Relaxed structures from a DFT study of an adlayer of HCOO on Ir(211)

They can include metastable forms and reference structures, such as a clean host or a free molecule. Learned potentials proposed many of the starting structures, and made any amorphous part.

A slab (CHIr72O2), relaxed in rev-vdW-DF2 with the first 36 atoms held:
76
Lattice="10.5678 0 0 -2.1136 10.3543 0 0 0 25" pbc="T T F"
Ir 9.511 0.863 6
Ir 7.397 2.589 6
Ir 5.284 4.314 6
Ir 3.17 6.04 6
Ir 1.057 7.766 6
Ir -1.057 9.492 6
Ir 3.523 0 6.788
Ir 1.409 1.726 6.788
Ir -0.705 3.451 6.788
Ir 7.75 5.177 6.788
Ir 5.636 6.903 6.788
Ir 3.523 8.629 6.788
Ir 5.988 0.863 7.575
Ir 3.875 2.589 7.575
Ir 1.761 4.314 7.575
Ir -0.352 6.04 7.575
Ir 8.102 7.766 7.575
Ir 5.988 9.492 7.575
Ir 0 0 8.363
Ir 8.454 1.726 8.363
Ir 6.341 3.451 8.363
Ir 4.227 5.177 8.363
Ir 2.114 6.903 8.363
Ir 0 8.629 8.363
Ir 2.466 0.863 9.151
Ir 0.352 2.589 9.151
Ir 8.806 4.314 9.151
Ir 6.693 6.04 9.151
Ir 4.579 7.766 9.151
Ir 2.466 9.492 9.151
Ir 7.045 0 9.938
Ir 4.932 1.726 9.938
Ir 2.818 3.451 9.938
Ir 0.705 5.177 9.938
Ir -1.409 6.903 9.938
Ir 7.045 8.629 9.938
Ir 9.495 0.839 10.719
Ir 7.379 2.567 10.718
Ir 5.264 4.294 10.719
Ir 3.156 6.022 10.717
Ir 1.042 7.748 10.718
Ir -1.072 9.473 10.717
Ir 1.392 1.702 11.453
Ir 9.842 3.424 11.455
Ir 7.727 5.151 11.455
Ir 5.616 6.882 11.453
Ir 3.502 8.606 11.455
Ir 1.391 10.33 11.455
Ir 5.989 0.864 12.294
Ir 3.9 2.58 12.285
Ir 1.775 4.317 12.254
Ir -0.345 6.049 12.25
Ir 8.102 7.78 12.254
Ir 5.975 9.514 12.285
Ir 0.004 0.004 13.148
Ir 8.458 1.732 13.133
Ir 6.347 3.456 13.133
Ir 4.231 5.182 13.148
Ir 2.115 6.906 13.152
Ir 0.003 8.631 13.151
Ir 2.448 0.854 13.771
Ir 0.335 2.578 13.773
Ir 8.802 4.309 13.773
Ir 6.686 6.021 13.773
Ir 4.575 7.746 13.771
Ir 2.447 9.468 13.772
Ir 4.864 1.684 14.543
Ir 2.735 3.395 14.497
Ir 0.647 5.105 14.498
Ir 9.1 6.832 14.498
Ir 7.007 8.536 14.497
Ir 4.904 10.28 14.543
O 7.013 0.319 16.569
O 5.251 1.758 16.569
C 6.183 1.101 17.124
H 6.283 1.224 18.215

A slab (CHIr72O2), relaxed in rev-vdW-DF2 with the first 36 atoms held:
76
Lattice="10.5678 0 0 -2.1136 10.3543 0 0 0 25" pbc="T T F"
Ir 9.511 0.863 6
Ir 7.397 2.589 6
Ir 5.284 4.314 6
Ir 3.17 6.04 6
Ir 1.057 7.766 6
Ir -1.057 9.492 6
Ir 3.523 0 6.788
Ir 1.409 1.726 6.788
Ir -0.705 3.451 6.788
Ir 7.75 5.177 6.788
Ir 5.636 6.903 6.788
Ir 3.523 8.629 6.788
Ir 5.988 0.863 7.575
Ir 3.875 2.589 7.575
Ir 1.761 4.314 7.575
Ir -0.352 6.04 7.575
Ir 8.102 7.766 7.575
Ir 5.988 9.492 7.575
Ir 0 0 8.363
Ir 8.454 1.726 8.363
Ir 6.341 3.451 8.363
Ir 4.227 5.177 8.363
Ir 2.114 6.903 8.363
Ir 0 8.629 8.363
Ir 2.466 0.863 9.151
Ir 0.352 2.589 9.151
Ir 8.806 4.314 9.151
Ir 6.693 6.04 9.151
Ir 4.579 7.766 9.151
Ir 2.466 9.492 9.151
Ir 7.045 0 9.938
Ir 4.932 1.726 9.938
Ir 2.818 3.451 9.938
Ir 0.705 5.177 9.938
Ir -1.409 6.903 9.938
Ir 7.045 8.629 9.938
Ir 9.497 0.846 10.712
Ir 7.384 2.568 10.72
Ir 5.265 4.296 10.719
Ir 3.156 6.024 10.716
Ir 1.044 7.75 10.72
Ir -1.069 9.477 10.715
Ir 1.394 1.705 11.446
Ir 5.618 6.878 11.448
Ir 9.842 3.426 11.45
Ir 7.725 5.147 11.456
Ir 3.487 8.612 11.489
Ir 1.397 10.318 11.482
Ir 8.113 7.767 12.25
Ir 5.988 9.499 12.245
Ir 5.985 0.867 12.278
Ir 3.898 2.582 12.281
Ir 1.773 4.317 12.253
Ir -0.349 6.046 12.253
Ir 0.001 0.003 13.146
Ir 8.452 1.734 13.143
Ir 6.336 3.445 13.14
Ir 2.112 6.893 13.13
Ir -0.014 8.624 13.122
Ir 4.234 5.174 13.151
Ir 2.422 0.873 13.76
Ir 0.332 2.573 13.772
Ir 8.8 4.301 13.774
Ir 6.682 6.028 13.774
Ir 4.584 7.733 13.771
Ir 2.468 9.474 13.847
Ir 4.875 1.681 14.542
Ir 2.734 3.407 14.499
Ir 0.647 5.102 14.498
Ir 9.098 6.824 14.501
Ir 6.999 8.553 14.495
Ir 4.966 10.265 14.489
O 2.085 9.217 15.935
O 4.696 1.017 16.511
C 2.241 10.168 16.753
H 2.061 9.929 17.816

A slab (C3H3Ir72O6), relaxed in rev-vdW-DF2 with the first 36 atoms held:
84
Lattice="10.5678 0 0 -2.1136 10.3543 0 0 0 25" pbc="T T F"
Ir 9.511 0.863 6
Ir 7.397 2.589 6
Ir 5.284 4.314 6
Ir 3.17 6.04 6
Ir 1.057 7.766 6
Ir -1.057 9.492 6
Ir 3.523 0 6.788
Ir 1.409 1.726 6.788
Ir -0.705 3.451 6.788
Ir 7.75 5.177 6.788
Ir 5.636 6.903 6.788
Ir 3.523 8.629 6.788
Ir 5.988 0.863 7.575
Ir 3.875 2.589 7.575
Ir 1.761 4.314 7.575
Ir -0.352 6.04 7.575
Ir 8.102 7.766 7.575
Ir 5.988 9.492 7.575
Ir 0 0 8.363
Ir 8.454 1.726 8.363
Ir 6.341 3.451 8.363
Ir 4.227 5.177 8.363
Ir 2.114 6.903 8.363
Ir 0 8.629 8.363
Ir 2.466 0.863 9.151
Ir 0.352 2.589 9.151
Ir 8.806 4.314 9.151
Ir 6.693 6.04 9.151
Ir 4.579 7.766 9.151
Ir 2.466 9.492 9.151
Ir 7.045 0 9.938
Ir 4.932 1.726 9.938
Ir 2.818 3.451 9.938
Ir 0.705 5.177 9.938
Ir -1.409 6.903 9.938
Ir 7.045 8.629 9.938
Ir 9.492 0.84 10.717
Ir 7.38 2.567 10.716
Ir 5.265 4.291 10.717
Ir 3.153 6.019 10.716
Ir 1.038 7.743 10.717
Ir -1.074 9.47 10.716
Ir 1.395 1.708 11.455
Ir 9.849 3.434 11.455
Ir 7.735 5.16 11.455
Ir 5.622 6.885 11.455
Ir 3.508 8.611 11.455
Ir 1.395 10.337 11.455
Ir 5.996 0.872 12.296
Ir 3.886 2.602 12.313
Ir 1.768 4.323 12.296
Ir -0.341 6.054 12.313
Ir 8.109 7.775 12.296
Ir 5.999 9.505 12.313
Ir 0.015 0.017 13.134
Ir 8.468 1.744 13.134
Ir 6.356 3.468 13.134
Ir 4.241 5.195 13.135
Ir 2.128 6.92 13.134
Ir 0.013 8.647 13.134
Ir 2.459 0.854 13.765
Ir 0.336 2.569 13.764
Ir 8.799 4.306 13.764
Ir 6.677 6.021 13.764
Ir 4.572 7.757 13.765
Ir 2.45 9.472 13.764
Ir 4.888 1.673 14.538
Ir 2.774 3.397 14.538
Ir 0.66 5.124 14.538
Ir 9.115 6.849 14.538
Ir 7.001 8.575 14.538
Ir 4.888 10.301 14.538
O 6.995 0.297 16.572
O 5.232 1.736 16.572
O 2.762 3.741 16.573
O 1 5.181 16.573
O -1.463 7.195 16.573
O 7.342 8.634 16.573
C 6.157 1.07 17.128
C 1.923 4.512 17.13
C 8.266 7.967 17.129
H 6.244 1.176 18.223
H 2.006 4.614 18.225
H 8.351 8.07 18.224

A slab (C3H3Ir72O6), relaxed in rev-vdW-DF2 with the first 36 atoms held:
84
Lattice="10.5678 0 0 -2.1136 10.3543 0 0 0 25" pbc="T T F"
Ir 9.511 0.863 6
Ir 7.397 2.589 6
Ir 5.284 4.314 6
Ir 3.17 6.04 6
Ir 1.057 7.766 6
Ir -1.057 9.492 6
Ir 3.523 0 6.788
Ir 1.409 1.726 6.788
Ir -0.705 3.451 6.788
Ir 7.75 5.177 6.788
Ir 5.636 6.903 6.788
Ir 3.523 8.629 6.788
Ir 5.988 0.863 7.575
Ir 3.875 2.589 7.575
Ir 1.761 4.314 7.575
Ir -0.352 6.04 7.575
Ir 8.102 7.766 7.575
Ir 5.988 9.492 7.575
Ir 0 0 8.363
Ir 8.454 1.726 8.363
Ir 6.341 3.451 8.363
Ir 4.227 5.177 8.363
Ir 2.114 6.903 8.363
Ir 0 8.629 8.363
Ir 2.466 0.863 9.151
Ir 0.352 2.589 9.151
Ir 8.806 4.314 9.151
Ir 6.693 6.04 9.151
Ir 4.579 7.766 9.151
Ir 2.466 9.492 9.151
Ir 7.045 0 9.938
Ir 4.932 1.726 9.938
Ir 2.818 3.451 9.938
Ir 0.705 5.177 9.938
Ir -1.409 6.903 9.938
Ir 7.045 8.629 9.938
Ir 9.495 0.844 10.714
Ir 7.38 2.571 10.718
Ir 5.271 4.295 10.713
Ir 3.153 6.021 10.711
Ir 1.039 7.746 10.719
Ir -1.074 9.469 10.718
Ir 1.393 1.708 11.45
Ir 5.624 6.887 11.446
Ir 9.831 3.44 11.491
Ir 7.747 5.151 11.479
Ir 3.505 8.607 11.452
Ir 1.393 10.335 11.453
Ir 6.011 0.862 12.282
Ir 3.875 2.61 12.28
Ir 1.763 4.319 12.286
Ir -0.34 6.037 12.313
Ir 8.112 7.779 12.306
Ir 5.999 9.495 12.294
Ir 0.015 0.012 13.136
Ir 8.467 1.728 13.117
Ir 6.337 3.461 13.125
Ir 4.235 5.195 13.133
Ir 2.125 6.92 13.132
Ir 0.005 8.633 13.141
Ir 6.651 6.047 13.748
Ir 2.458 0.851 13.764
Ir 0.359 2.557 13.764
Ir 8.803 4.3 13.838
Ir 4.56 7.752 13.763
Ir 2.456 9.481 13.763
Ir 4.875 1.649 14.495
Ir 2.812 3.385 14.539
Ir 0.727 5.144 14.527
Ir 9.111 6.859 14.539
Ir 7.001 8.585 14.54
Ir 4.87 10.324 14.544
O 8.445 4.051 15.939
O 8.787 6.242 16.494
O 7.369 0.057 16.575
O 2.781 3.708 16.588
O 0.988 5.107 16.581
O 7.002 8.953 16.569
C 8.52 5.024 16.743
C 1.913 4.446 17.143
C 6.183 9.745 17.126
H 8.322 4.789 17.803
H 1.968 4.522 18.242
H 6.289 9.867 18.217

A slab (C4H4Ir72O8), relaxed in rev-vdW-DF2 with the first 36 atoms held:
88
Lattice="10.5678 0 0 -2.1136 10.3543 0 0 0 25" pbc="T T F"
Ir 9.511 0.863 6
Ir 7.397 2.589 6
Ir 5.284 4.314 6
Ir 3.17 6.04 6
Ir 1.057 7.766 6
Ir -1.057 9.492 6
Ir 3.523 0 6.788
Ir 1.409 1.726 6.788
Ir -0.705 3.451 6.788
Ir 7.75 5.177 6.788
Ir 5.636 6.903 6.788
Ir 3.523 8.629 6.788
Ir 5.988 0.863 7.575
Ir 3.875 2.589 7.575
Ir 1.761 4.314 7.575
Ir -0.352 6.04 7.575
Ir 8.102 7.766 7.575
Ir 5.988 9.492 7.575
Ir 0 0 8.363
Ir 8.454 1.726 8.363
Ir 6.341 3.451 8.363
Ir 4.227 5.177 8.363
Ir 2.114 6.903 8.363
Ir 0 8.629 8.363
Ir 2.466 0.863 9.151
Ir 0.352 2.589 9.151
Ir 8.806 4.314 9.151
Ir 6.693 6.04 9.151
Ir 4.579 7.766 9.151
Ir 2.466 9.492 9.151
Ir 7.045 0 9.938
Ir 4.932 1.726 9.938
Ir 2.818 3.451 9.938
Ir 0.705 5.177 9.938
Ir -1.409 6.903 9.938
Ir 7.045 8.629 9.938
Ir 9.496 0.844 10.71
Ir 7.382 2.57 10.713
Ir 5.269 4.295 10.715
Ir 3.153 6.02 10.71
Ir 1.042 7.746 10.708
Ir -1.076 9.47 10.71
Ir 1.409 1.695 11.489
Ir 9.853 3.432 11.453
Ir 7.734 5.158 11.451
Ir 5.62 6.887 11.453
Ir 3.494 8.624 11.488
Ir 1.389 10.331 11.488
Ir 5.99 0.857 12.318
Ir 3.867 2.585 12.3
Ir 1.773 4.329 12.312
Ir -0.347 6.045 12.293
Ir 8.109 7.775 12.312
Ir 5.997 9.5 12.296
Ir -0.002 0.021 13.109
Ir 8.468 1.747 13.129
Ir 6.356 3.469 13.128
Ir 4.247 5.194 13.131
Ir 2.134 6.906 13.106
Ir -0.005 8.621 13.067
Ir 2.451 0.845 13.829
Ir 0.342 2.591 13.764
Ir 8.79 4.296 13.761
Ir 6.687 6.03 13.762
Ir 4.577 7.745 13.764
Ir 2.46 9.487 13.832
Ir 4.954 1.755 14.53
Ir 2.788 3.443 14.539
Ir 0.661 5.129 14.539
Ir 9.119 6.855 14.538
Ir 7.011 8.576 14.543
Ir 4.93 10.323 14.539
O 1.874 9.117 15.845
O 2.238 0.238 15.853
C 0.892 9.723 16.365
O 4.82 1.955 16.582
O 3.052 3.389 16.585
O 0.658 5.472 16.574
O -1.073 6.951 16.571
O 6.972 8.883 16.586
O 5.206 10.319 16.584
C 3.947 2.687 17.143
C -0.161 6.264 17.128
C 6.118 9.638 17.143
H 0.673 9.461 17.418
H 3.973 2.717 18.246
H -0.07 6.372 18.223
H 6.179 9.713 18.242

A slab (C4H4Ir72O8), relaxed in rev-vdW-DF2 with the first 36 atoms held:
88
Lattice="10.5678 0 0 -2.1136 10.3543 0 0 0 25" pbc="T T F"
Ir 9.511 0.863 6
Ir 7.397 2.589 6
Ir 5.284 4.314 6
Ir 3.17 6.04 6
Ir 1.057 7.766 6
Ir -1.057 9.492 6
Ir 3.523 0 6.788
Ir 1.409 1.726 6.788
Ir -0.705 3.451 6.788
Ir 7.75 5.177 6.788
Ir 5.636 6.903 6.788
Ir 3.523 8.629 6.788
Ir 5.988 0.863 7.575
Ir 3.875 2.589 7.575
Ir 1.761 4.314 7.575
Ir -0.352 6.04 7.575
Ir 8.102 7.766 7.575
Ir 5.988 9.492 7.575
Ir 0 0 8.363
Ir 8.454 1.726 8.363
Ir 6.341 3.451 8.363
Ir 4.227 5.177 8.363
Ir 2.114 6.903 8.363
Ir 0 8.629 8.363
Ir 2.466 0.863 9.151
Ir 0.352 2.589 9.151
Ir 8.806 4.314 9.151
Ir 6.693 6.04 9.151
Ir 4.579 7.766 9.151
Ir 2.466 9.492 9.151
Ir 7.045 0 9.938
Ir 4.932 1.726 9.938
Ir 2.818 3.451 9.938
Ir 0.705 5.177 9.938
Ir -1.409 6.903 9.938
Ir 7.045 8.629 9.938
Ir 9.496 0.844 10.713
Ir 7.38 2.571 10.709
Ir 5.267 4.296 10.719
Ir 3.155 6.021 10.713
Ir 1.04 7.748 10.709
Ir -1.073 9.473 10.719
Ir 9.853 3.438 11.441
Ir 3.512 8.615 11.441
Ir 1.404 1.698 11.478
Ir 7.716 5.168 11.486
Ir 5.631 6.875 11.478
Ir 1.375 10.345 11.486
Ir 5.995 0.864 12.289
Ir 3.888 2.584 12.312
Ir 1.773 4.325 12.303
Ir -0.346 6.041 12.289
Ir 8.116 7.761 12.312
Ir 6 9.503 12.303
Ir 10.56 0.002 13.119
Ir 8.47 1.743 13.133
Ir 6.354 3.459 13.112
Ir 4.219 5.179 13.119
Ir 2.13 6.92 13.133
Ir 0.013 8.636 13.112
Ir 0.312 2.595 13.746
Ir 4.539 7.772 13.746
Ir 2.462 0.849 13.835
Ir 8.803 4.284 13.758
Ir 6.689 6.026 13.835
Ir 2.462 9.461 13.758
Ir 4.955 1.699 14.528
Ir 2.772 3.407 14.539
Ir 0.676 5.134 14.535
Ir -1.386 6.877 14.528
Ir 6.999 8.585 14.539
Ir 4.903 10.311 14.535
O 2.107 0.599 15.935
O 6.334 5.777 15.935
O 2.443 2.791 16.492
O 6.671 7.968 16.492
O 6.955 0.211 16.589
O 5.183 1.638 16.587
O 0.614 5.388 16.589
O -1.158 6.815 16.587
C 2.176 1.573 16.74
C 6.403 6.75 16.739
C 6.089 0.948 17.148
C -0.252 6.125 17.148
H 1.974 1.337 17.8
H 6.201 6.515 17.8
H 6.127 0.997 18.25
H -0.214 6.174 18.25

A slab (C4H4Ir72O8), relaxed in rev-vdW-DF2 with the first 36 atoms held:
88
Lattice="10.5678 0 0 -2.1136 10.3543 0 0 0 25" pbc="T T F"
Ir 9.511 0.863 6
Ir 7.397 2.589 6
Ir 5.284 4.314 6
Ir 3.17 6.04 6
Ir 1.057 7.766 6
Ir -1.057 9.492 6
Ir 3.523 0 6.788
Ir 1.409 1.726 6.788
Ir -0.705 3.451 6.788
Ir 7.75 5.177 6.788
Ir 5.636 6.903 6.788
Ir 3.523 8.629 6.788
Ir 5.988 0.863 7.575
Ir 3.875 2.589 7.575
Ir 1.761 4.314 7.575
Ir -0.352 6.04 7.575
Ir 8.102 7.766 7.575
Ir 5.988 9.492 7.575
Ir 0 0 8.363
Ir 8.454 1.726 8.363
Ir 6.341 3.451 8.363
Ir 4.227 5.177 8.363
Ir 2.114 6.903 8.363
Ir 0 8.629 8.363
Ir 2.466 0.863 9.151
Ir 0.352 2.589 9.151
Ir 8.806 4.314 9.151
Ir 6.693 6.04 9.151
Ir 4.579 7.766 9.151
Ir 2.466 9.492 9.151
Ir 7.045 0 9.938
Ir 4.932 1.726 9.938
Ir 2.818 3.451 9.938
Ir 0.705 5.177 9.938
Ir -1.409 6.903 9.938
Ir 7.045 8.629 9.938
Ir 9.496 0.843 10.716
Ir 7.383 2.573 10.712
Ir 5.269 4.3 10.71
Ir 3.161 6.021 10.706
Ir 1.04 7.749 10.703
Ir -1.072 9.474 10.711
Ir 1.397 1.705 11.449
Ir 9.845 3.43 11.447
Ir 7.714 5.168 11.489
Ir 5.619 6.886 11.512
Ir 3.505 8.604 11.483
Ir 1.406 10.322 11.484
Ir 5.983 0.855 12.3
Ir 3.898 2.589 12.281
Ir 1.758 4.33 12.276
Ir -0.352 6.04 12.282
Ir 8.117 7.763 12.311
Ir 5.986 9.487 12.314
Ir 0.003 0.009 13.134
Ir 8.47 1.74 13.128
Ir 6.357 3.455 13.113
Ir 4.229 5.169 13.101
Ir 2.102 6.896 13.06
Ir -0.003 8.65 13.101
Ir 2.45 0.865 13.763
Ir 0.344 2.577 13.762
Ir 8.815 4.282 13.76
Ir 6.707 6.027 13.839
Ir 4.541 7.772 13.816
Ir 2.443 9.486 13.827
Ir 7.063 0.037 14.534
Ir 4.88 1.74 14.546
Ir 2.762 3.384 14.497
Ir 0.705 5.114 14.537
Ir -1.369 6.876 14.527
Ir 7.04 8.605 14.542
O 3.938 7.399 15.822
O 2.191 8.87 15.848
O 6.405 5.78 15.934
C 2.958 7.997 16.353
O 6.731 7.976 16.486
O 6.91 0.221 16.585
O 5.162 1.68 16.597
O 0.692 5.454 16.59
O -1.122 6.828 16.582
C 6.464 6.757 16.734
C -0.193 6.175 17.145
C 6.047 0.961 17.15
H 2.744 7.72 17.403
H 6.267 6.522 17.795
H -0.146 6.244 18.246
H 6.074 0.983 18.253

A slab (C5H5Ir72O10), relaxed in rev-vdW-DF2 with the first 36 atoms held:
92
Lattice="10.5678 0 0 -2.1136 10.3543 0 0 0 25" pbc="T T F"
Ir 9.511 0.863 6
Ir 7.397 2.589 6
Ir 5.284 4.314 6
Ir 3.17 6.04 6
Ir 1.057 7.766 6
Ir -1.057 9.492 6
Ir 3.523 0 6.788
Ir 1.409 1.726 6.788
Ir -0.705 3.451 6.788
Ir 7.75 5.177 6.788
Ir 5.636 6.903 6.788
Ir 3.523 8.629 6.788
Ir 5.988 0.863 7.575
Ir 3.875 2.589 7.575
Ir 1.761 4.314 7.575
Ir -0.352 6.04 7.575
Ir 8.102 7.766 7.575
Ir 5.988 9.492 7.575
Ir 0 0 8.363
Ir 8.454 1.726 8.363
Ir 6.341 3.451 8.363
Ir 4.227 5.177 8.363
Ir 2.114 6.903 8.363
Ir 0 8.629 8.363
Ir 2.466 0.863 9.151
Ir 0.352 2.589 9.151
Ir 8.806 4.314 9.151
Ir 6.693 6.04 9.151
Ir 4.579 7.766 9.151
Ir 2.466 9.492 9.151
Ir 7.045 0 9.938
Ir 4.932 1.726 9.938
Ir 2.818 3.451 9.938
Ir 0.705 5.177 9.938
Ir -1.409 6.903 9.938
Ir 7.045 8.629 9.938
Ir 9.498 0.845 10.702
Ir 7.382 2.572 10.707
Ir 5.271 4.297 10.708
Ir 3.157 6.025 10.707
Ir 1.044 7.748 10.706
Ir -1.074 9.473 10.704
Ir 1.393 1.707 11.52
Ir 9.849 3.424 11.489
Ir 7.749 5.145 11.486
Ir 5.624 6.886 11.451
Ir 3.493 8.622 11.485
Ir 1.385 10.334 11.488
Ir 5.987 0.853 12.318
Ir 3.868 2.583 12.301
Ir 1.762 4.311 12.318
Ir -0.362 6.034 12.299
Ir 8.11 7.776 12.312
Ir 5.994 9.496 12.294
Ir 0.003 0.003 13.082
Ir 8.447 1.722 13.06
Ir 6.34 3.472 13.099
Ir 4.247 5.199 13.123
Ir 2.136 6.905 13.096
Ir -0.001 8.621 13.06
Ir 2.466 0.845 13.83
Ir 0.346 2.597 13.832
Ir 8.79 4.299 13.826
Ir 6.683 6.042 13.762
Ir 4.577 7.745 13.762
Ir 2.463 9.484 13.829
Ir 4.966 1.757 14.536
Ir 2.833 3.467 14.541
Ir 0.728 5.215 14.533
Ir 9.135 6.902 14.54
Ir 7.011 8.583 14.546
Ir 4.935 10.33 14.54
O 2.24 0.231 15.841
O -0.235 2.22 15.834
O 1.875 9.11 15.839
O 8.579 3.69 15.851
C 9.348 2.819 16.358
C 0.887 9.711 16.355
O 7.353 0.002 16.587
O 4.811 1.93 16.591
O 3.043 3.366 16.59
O 0.594 5.406 16.586
O -1.146 6.874 16.589
O 6.975 8.881 16.589
C -0.263 6.154 17.147
C 6.139 9.656 17.145
C 3.928 2.653 17.15
H 9.129 2.547 17.408
H 0.656 9.44 17.402
H 6.203 9.732 18.245
H 3.935 2.662 18.254
H -0.234 6.185 18.25

A slab (C5H5Ir72O10), relaxed in rev-vdW-DF2 with the first 36 atoms held:
92
Lattice="10.5678 0 0 -2.1136 10.3543 0 0 0 25" pbc="T T F"
Ir 9.511 0.863 6
Ir 7.397 2.589 6
Ir 5.284 4.314 6
Ir 3.17 6.04 6
Ir 1.057 7.766 6
Ir -1.057 9.492 6
Ir 3.523 0 6.788
Ir 1.409 1.726 6.788
Ir -0.705 3.451 6.788
Ir 7.75 5.177 6.788
Ir 5.636 6.903 6.788
Ir 3.523 8.629 6.788
Ir 5.988 0.863 7.575
Ir 3.875 2.589 7.575
Ir 1.761 4.314 7.575
Ir -0.352 6.04 7.575
Ir 8.102 7.766 7.575
Ir 5.988 9.492 7.575
Ir 0 0 8.363
Ir 8.454 1.726 8.363
Ir 6.341 3.451 8.363
Ir 4.227 5.177 8.363
Ir 2.114 6.903 8.363
Ir 0 8.629 8.363
Ir 2.466 0.863 9.151
Ir 0.352 2.589 9.151
Ir 8.806 4.314 9.151
Ir 6.693 6.04 9.151
Ir 4.579 7.766 9.151
Ir 2.466 9.492 9.151
Ir 7.045 0 9.938
Ir 4.932 1.726 9.938
Ir 2.818 3.451 9.938
Ir 0.705 5.177 9.938
Ir -1.409 6.903 9.938
Ir 7.045 8.629 9.938
Ir 9.497 0.846 10.704
Ir 7.384 2.571 10.706
Ir 5.269 4.297 10.706
Ir 3.157 6.024 10.703
Ir 1.043 7.747 10.706
Ir -1.071 9.474 10.706
Ir 1.407 1.699 11.486
Ir 9.838 3.444 11.486
Ir 7.728 5.151 11.485
Ir 5.632 6.877 11.487
Ir 3.498 8.619 11.487
Ir 1.388 10.327 11.485
Ir 5.983 0.853 12.299
Ir 3.868 2.584 12.318
Ir 1.769 4.324 12.296
Ir -0.356 6.032 12.318
Ir 8.093 7.759 12.299
Ir 6.002 9.508 12.312
Ir 0.004 0.021 13.099
Ir 8.474 1.734 13.099
Ir 6.335 3.445 13.058
Ir 4.229 5.197 13.1
Ir 2.133 6.909 13.1
Ir -0.005 8.621 13.058
Ir 2.463 0.854 13.83
Ir 0.346 2.581 13.764
Ir 8.799 4.31 13.83
Ir 6.68 6.02 13.827
Ir 4.582 7.769 13.764
Ir 2.449 9.475 13.827
Ir 4.961 1.761 14.533
Ir 2.797 3.445 14.544
Ir 0.702 5.155 14.544
Ir -1.381 6.939 14.532
Ir 7.023 8.621 14.541
Ir 4.929 10.331 14.541
O 2.215 0.208 15.841
O 8.215 3.938 15.841
O 6.466 5.413 15.852
O 1.897 9.144 15.852
C 7.228 4.537 16.36
C 0.886 9.715 16.36
O 6.933 0.21 16.589
O 5.203 1.69 16.588
O 2.704 3.668 16.596
O 0.94 5.109 16.596
O 9.07 7.162 16.588
O 7.273 8.56 16.589
C 6.08 0.96 17.148
C 8.178 7.874 17.148
C 1.838 4.409 17.155
H 7 4.262 17.407
H 0.663 9.437 17.407
H 6.103 0.986 18.252
H 1.872 4.45 18.257
H 8.199 7.902 18.252

A slab (C5H5Ir72O10), relaxed in rev-vdW-DF2 with the first 36 atoms held:
92
Lattice="10.5678 0 0 -2.1136 10.3543 0 0 0 25" pbc="T T F"
Ir 9.511 0.863 6
Ir 7.397 2.589 6
Ir 5.284 4.314 6
Ir 3.17 6.04 6
Ir 1.057 7.766 6
Ir -1.057 9.492 6
Ir 3.523 0 6.788
Ir 1.409 1.726 6.788
Ir -0.705 3.451 6.788
Ir 7.75 5.177 6.788
Ir 5.636 6.903 6.788
Ir 3.523 8.629 6.788
Ir 5.988 0.863 7.575
Ir 3.875 2.589 7.575
Ir 1.761 4.314 7.575
Ir -0.352 6.04 7.575
Ir 8.102 7.766 7.575
Ir 5.988 9.492 7.575
Ir 0 0 8.363
Ir 8.454 1.726 8.363
Ir 6.341 3.451 8.363
Ir 4.227 5.177 8.363
Ir 2.114 6.903 8.363
Ir 0 8.629 8.363
Ir 2.466 0.863 9.151
Ir 0.352 2.589 9.151
Ir 8.806 4.314 9.151
Ir 6.693 6.04 9.151
Ir 4.579 7.766 9.151
Ir 2.466 9.492 9.151
Ir 7.045 0 9.938
Ir 4.932 1.726 9.938
Ir 2.818 3.451 9.938
Ir 0.705 5.177 9.938
Ir -1.409 6.903 9.938
Ir 7.045 8.629 9.938
Ir 9.498 0.845 10.711
Ir 7.381 2.574 10.707
Ir 5.269 4.299 10.711
Ir 3.159 6.021 10.705
Ir 1.04 7.751 10.7
Ir -1.071 9.476 10.711
Ir 9.851 3.435 11.438
Ir 1.409 1.695 11.475
Ir 7.712 5.17 11.484
Ir 5.617 6.885 11.511
Ir 3.504 8.607 11.481
Ir 1.388 10.333 11.516
Ir 5.979 0.851 12.296
Ir 3.887 2.585 12.311
Ir 1.772 4.321 12.3
Ir -0.349 6.036 12.284
Ir 8.117 7.76 12.309
Ir 5.987 9.485 12.311
Ir 10.555 0.006 13.112
Ir 8.47 1.745 13.122
Ir 6.359 3.461 13.105
Ir 4.222 5.162 13.097
Ir 2.108 6.896 13.056
Ir -0.004 8.638 13.083
Ir 0.311 2.595 13.742
Ir 2.453 0.861 13.833
Ir 8.804 4.285 13.755
Ir 6.705 6.027 13.836
Ir 4.546 7.769 13.814
Ir 2.455 9.472 13.823
Ir 7.077 0.035 14.53
Ir 4.969 1.745 14.532
Ir 2.772 3.416 14.54
Ir 0.682 5.138 14.533
Ir -1.37 6.883 14.527
Ir 7.042 8.603 14.542
O 3.941 7.383 15.816
O 2.203 8.863 15.841
O 2.087 0.61 15.92
O 6.41 5.776 15.932
C 2.961 7.982 16.345
O 2.441 2.795 16.493
O 6.73 7.973 16.486
O 6.92 0.179 16.591
O 5.157 1.619 16.59
O 0.669 5.444 16.585
O -1.125 6.843 16.586
C 2.166 1.576 16.731
C 6.466 6.753 16.733
C -0.202 6.178 17.144
C 6.038 0.899 17.15
H 2.737 7.698 17.391
H 1.961 1.333 17.789
H 6.268 6.515 17.793
H -0.147 6.247 18.245
H 6.039 0.901 18.255
